Relaxed structures: C2/m Ga2O3(100) on F-43m AlAs(110)

4 cells of Ga2O3(100) on 3 of AlAs(110), with [001] along [001]; the film is strained by −1.1% and −2.4% in the plane and +2.2% along its normal. The learned potential PET-MAD placed the film on the substrate, for up to three pairs of terminations. DFT then relaxed up to 6 Å on each side of the interface, with the rest of the substrate held and the rest of the film rigid, and the same atoms of each slab alone.

The interface (27 Al, 27 As, 64 Ga and 96 O atoms), relaxed in r2SCAN+rVV10:
214
Lattice="0 5.6672 0 -12.0219 0 0 0 0 53.76" pbc="T T F"
As -10.022 4.08 6.523
As -6.015 4.08 6.523
As -2.008 4.08 6.523
Al -8.018 5.238 7.202
Al -4.011 5.238 7.202
Al -0.003 5.238 7.202
Al -10.018 2.849 8.645
Al -6.01 2.849 8.645
Al -2.003 2.849 8.645
As -8.015 1.425 8.758
As -4.008 1.425 8.758
As -0.001 1.425 8.758
As -10.017 4.222 10.722
As -6.01 4.222 10.722
As -2.003 4.222 10.722
Al -12.02 5.653 10.761
Al -8.013 5.653 10.761
Al -4.006 5.653 10.761
As -8.015 1.417 12.744
As -4.007 1.417 12.744
As 0 1.417 12.744
Al -10.018 2.834 12.744
Al -6.011 2.834 12.744
Al -2.004 2.834 12.744
Al -8.015 0 14.748
Al -4.007 0 14.748
Al 0 0 14.748
As -10.018 4.25 14.748
As -6.011 4.25 14.748
As -2.004 4.25 14.748
As -8.015 1.417 16.752
As -4.007 1.417 16.752
As 0 1.417 16.752
Al -10.018 2.834 16.752
Al -6.011 2.834 16.752
Al -2.004 2.834 16.752
As -9.997 4.286 18.698
As -6.009 4.255 18.733
As -2.025 4.285 18.715
Al -7.987 0.025 18.794
Al -4.03 0.035 18.8
Al -0.003 5.652 18.752
Al -10.014 2.764 20.586
Al -1.994 2.808 20.643
As -0.005 1.448 20.733
As -8.001 1.433 20.847
As -4.01 1.476 20.838
Al -6.014 2.885 20.759
As -10.1 4.256 22.431
As -1.937 4.37 22.477
As -6.009 4.368 22.643
Al -11.977 0.004 22.695
Al -8.146 5.598 22.822
Al -3.953 5.644 22.797
O -11.88 5.621 24.544
O -8.655 0.001 24.607
O -3.586 5.625 24.606
Ga -1.714 3.79 24.8
Ga -10.633 3.93 24.797
O -0.125 2.788 24.912
O -3.295 2.806 24.964
O -9.049 2.899 25.035
O -6.201 2.698 25.145
Ga -4.784 3.998 25.093
Ga -7.567 4.041 25.247
O -6.157 5.29 25.28
Ga -3.216 1.226 25.89
Ga -0.087 1.218 25.865
Ga -9.063 1.283 25.885
Ga -6.148 1.196 26.133
O -1.642 1.18 26.839
O -10.642 4.188 26.825
O -1.662 4.162 26.778
O -10.599 1.215 26.893
O -4.621 4.079 27.047
O -7.7 1.208 27.093
O -4.589 1.194 27.08
O -7.681 4.108 27.135
Ga -0.147 4.108 27.852
Ga -9.24 4.103 28.047
Ga -3.082 4.093 27.994
Ga -6.125 4.11 28.098
O -0.14 2.543 28.818
Ga -10.659 1.327 28.872
Ga -1.623 1.315 28.856
Ga -7.669 1.381 28.964
Ga -4.615 1.369 28.957
O -6.135 2.546 29.034
O -3.071 2.546 28.968
O -9.212 2.557 29.014
O -0.14 5.607 28.997
O -9.2 5.63 29.095
O -6.133 5.648 29.111
O -3.086 5.614 29.069
O -10.651 1.101 30.918
O -7.646 1.101 30.918
O -4.64 1.101 30.918
O -1.635 1.101 30.918
O -10.651 4.195 31.017
O -7.646 4.195 31.017
O -4.64 4.195 31.017
O -1.635 4.195 31.017
Ga -9.149 5.395 31.088
Ga -6.143 5.395 31.088
Ga -3.138 5.395 31.088
Ga -0.132 5.395 31.088
Ga -10.651 2.637 31.964
Ga -7.645 2.637 31.964
Ga -4.64 2.637 31.964
Ga -1.634 2.637 31.964
O -9.148 2.606 33.02
O -6.143 2.606 33.02
O -3.137 2.606 33.02
O -0.132 2.606 33.02
O -9.149 5.532 33.038
O -6.143 5.532 33.038
O -3.138 5.532 33.038
O -0.132 5.532 33.038
Ga -10.652 5.502 34.094
Ga -7.646 5.502 34.094
Ga -4.641 5.502 34.094
Ga -1.635 5.502 34.094
Ga -9.149 2.743 34.969
Ga -6.143 2.743 34.969
Ga -3.138 2.743 34.969
Ga -0.132 2.743 34.969
O -10.652 3.942 35.039
O -7.646 3.942 35.039
O -4.641 3.942 35.039
O -1.635 3.942 35.039
O -10.652 1.37 35.139
O -7.646 1.37 35.139
O -4.641 1.37 35.139
O -1.635 1.37 35.139
O -9.149 2.524 36.992
O -6.143 2.524 36.992
O -3.138 2.524 36.992
O -0.132 2.524 36.992
O -9.149 5.618 37.091
O -6.143 5.618 37.091
O -3.138 5.618 37.091
O -0.132 5.618 37.091
Ga -10.651 1.151 37.162
Ga -7.646 1.151 37.162
Ga -4.64 1.151 37.162
Ga -1.635 1.151 37.162
Ga -9.148 4.059 38.037
Ga -6.143 4.059 38.037
Ga -3.137 4.059 38.037
Ga -0.132 4.059 38.037
O -10.652 1.287 39.111
O -7.646 1.287 39.111
O -4.641 1.287 39.111
O -1.635 1.287 39.111
O -10.651 4.029 39.093
O -7.645 4.029 39.093
O -4.64 4.029 39.093
O -1.634 4.029 39.093
Ga -9.149 1.257 40.167
Ga -6.143 1.257 40.167
Ga -3.138 1.257 40.167
Ga -0.132 1.257 40.167
Ga -10.652 4.165 41.042
Ga -7.646 4.165 41.042
Ga -4.641 4.165 41.042
Ga -1.635 4.165 41.042
O -9.149 5.365 41.112
O -6.143 5.365 41.112
O -3.138 5.365 41.112
O -0.133 5.365 41.112
O -9.149 2.793 41.213
O -6.144 2.793 41.213
O -3.138 2.793 41.213
O -0.133 2.793 41.213
O -10.653 1.389 43.127
O -7.648 1.389 43.127
O -4.642 1.389 43.127
O -1.637 1.389 43.127
O -10.652 3.94 43.053
O -7.647 3.94 43.053
O -4.641 3.94 43.053
O -1.636 3.94 43.053
Ga -9.15 2.576 43.256
Ga -6.145 2.576 43.256
Ga -3.139 2.576 43.256
Ga -0.134 2.576 43.256
Ga -10.651 5.491 44.037
Ga -7.646 5.491 44.037
Ga -4.64 5.491 44.037
Ga -1.635 5.491 44.037
O -9.149 5.462 45.071
O -6.143 5.462 45.071
O -3.138 5.462 45.071
O -0.132 5.462 45.071
O -9.148 2.669 45.22
O -6.143 2.669 45.22
O -3.138 2.669 45.22
O -0.132 2.669 45.22
Ga -10.651 2.658 46.301
Ga -7.646 2.658 46.301
Ga -4.641 2.658 46.301
Ga -1.635 2.658 46.301
Ga -9.15 5.484 46.971
Ga -6.145 5.484 46.971
Ga -3.139 5.484 46.971
Ga -0.134 5.484 46.971
O -10.651 1.06 47.23
O -7.646 1.06 47.23
O -4.64 1.06 47.23
O -1.635 1.06 47.23
O -10.653 4.245 47.25
O -7.648 4.245 47.25
O -4.642 4.245 47.25
O -1.637 4.245 47.25

The strained slab of C2/m Ga2O3(100) alone (64 Ga and 96 O atoms), relaxed in r2SCAN+rVV10:
160
Lattice="0 5.6672 0 -12.0219 0 0 0 0 35.84" pbc="T T F"
O -9.146 5.335 6.745
O -6.14 5.335 6.745
O -3.135 5.335 6.745
O -0.129 5.335 6.745
O -9.146 2.85 6.765
O -6.14 2.85 6.765
O -3.135 2.85 6.765
O -0.129 2.85 6.765
Ga -10.648 4.095 7.01
Ga -7.643 4.095 7.01
Ga -4.637 4.095 7.01
Ga -1.632 4.095 7.01
Ga -9.145 1.253 7.695
Ga -6.14 1.253 7.695
Ga -3.135 1.253 7.695
Ga -0.129 1.253 7.695
O -10.648 1.242 8.772
O -7.643 1.242 8.773
O -4.637 1.242 8.772
O -1.632 1.242 8.772
O -10.648 4.118 8.908
O -7.643 4.118 8.908
O -4.637 4.118 8.908
O -1.632 4.118 8.908
Ga -9.145 4.087 9.939
Ga -6.14 4.087 9.939
Ga -3.134 4.087 9.939
Ga -0.129 4.087 9.939
Ga -10.648 1.335 10.737
Ga -7.643 1.335 10.737
Ga -4.637 1.335 10.737
Ga -1.632 1.335 10.737
O -9.146 2.522 10.848
O -6.14 2.522 10.848
O -3.135 2.522 10.848
O -0.129 2.522 10.848
O -9.145 5.638 10.93
O -6.14 5.638 10.93
O -3.134 5.638 10.93
O -0.129 5.638 10.93
O -10.648 1.116 12.773
O -7.643 1.116 12.773
O -4.637 1.116 12.773
O -1.632 1.116 12.773
O -10.648 4.21 12.872
O -7.643 4.21 12.872
O -4.637 4.21 12.872
O -1.632 4.21 12.872
Ga -9.145 5.41 12.943
Ga -6.14 5.41 12.943
Ga -3.134 5.41 12.943
Ga -0.129 5.41 12.943
Ga -10.648 2.652 13.819
Ga -7.642 2.652 13.819
Ga -4.637 2.652 13.819
Ga -1.631 2.652 13.819
O -9.145 2.621 14.875
O -6.139 2.621 14.875
O -3.134 2.621 14.875
O -0.128 2.621 14.875
O -9.146 5.547 14.893
O -6.14 5.547 14.893
O -3.135 5.547 14.893
O -0.129 5.547 14.893
Ga -10.648 5.517 15.949
Ga -7.643 5.517 15.949
Ga -4.637 5.517 15.949
Ga -1.632 5.517 15.949
Ga -9.146 2.758 16.824
Ga -6.14 2.758 16.824
Ga -3.135 2.758 16.824
Ga -0.129 2.758 16.824
O -10.648 3.958 16.894
O -7.643 3.958 16.894
O -4.638 3.958 16.894
O -1.632 3.958 16.894
O -10.649 1.385 16.994
O -7.643 1.385 16.994
O -4.638 1.385 16.994
O -1.632 1.385 16.994
O -9.145 2.539 18.847
O -6.14 2.539 18.847
O -3.134 2.539 18.847
O -0.129 2.539 18.847
O -9.145 5.633 18.946
O -6.14 5.633 18.946
O -3.134 5.633 18.946
O -0.129 5.633 18.946
Ga -10.648 1.166 19.017
Ga -7.643 1.166 19.017
Ga -4.637 1.166 19.017
Ga -1.632 1.166 19.017
Ga -9.145 4.074 19.892
Ga -6.139 4.074 19.892
Ga -3.134 4.074 19.892
Ga -0.129 4.074 19.892
O -10.648 4.044 20.948
O -7.642 4.044 20.948
O -4.637 4.044 20.948
O -1.631 4.044 20.948
O -10.648 1.302 20.966
O -7.643 1.302 20.966
O -4.637 1.302 20.966
O -1.632 1.302 20.966
Ga -9.146 1.272 22.022
Ga -6.14 1.272 22.022
Ga -3.135 1.272 22.022
Ga -0.129 1.272 22.022
Ga -10.648 4.18 22.897
Ga -7.643 4.18 22.897
Ga -4.637 4.18 22.897
Ga -1.632 4.18 22.897
O -9.146 5.38 22.967
O -6.14 5.38 22.967
O -3.135 5.38 22.967
O -0.129 5.38 22.967
O -9.146 2.808 23.068
O -6.14 2.808 23.068
O -3.135 2.808 23.068
O -0.129 2.808 23.068
O -10.649 3.955 24.908
O -7.644 3.955 24.908
O -4.638 3.955 24.908
O -1.633 3.955 24.908
O -10.65 1.404 24.982
O -7.645 1.404 24.982
O -4.639 1.404 24.982
O -1.634 1.404 24.982
Ga -9.147 2.591 25.111
Ga -6.142 2.591 25.111
Ga -3.136 2.591 25.111
Ga -0.131 2.591 25.111
Ga -10.648 5.506 25.892
Ga -7.643 5.506 25.892
Ga -4.637 5.506 25.892
Ga -1.632 5.506 25.892
O -9.145 5.477 26.926
O -6.14 5.477 26.926
O -3.134 5.477 26.926
O -0.129 5.477 26.926
O -9.145 2.684 27.075
O -6.14 2.684 27.075
O -3.134 2.684 27.075
O -0.129 2.684 27.075
Ga -10.648 2.673 28.156
Ga -7.643 2.673 28.156
Ga -4.637 2.673 28.156
Ga -1.632 2.673 28.156
Ga -9.147 5.499 28.826
Ga -6.141 5.499 28.826
Ga -3.136 5.499 28.826
Ga -0.13 5.499 28.826
O -10.648 1.075 29.085
O -7.643 1.075 29.085
O -4.637 1.075 29.085
O -1.632 1.075 29.085
O -10.65 4.26 29.105
O -7.645 4.26 29.105
O -4.639 4.26 29.105
O -1.634 4.26 29.105
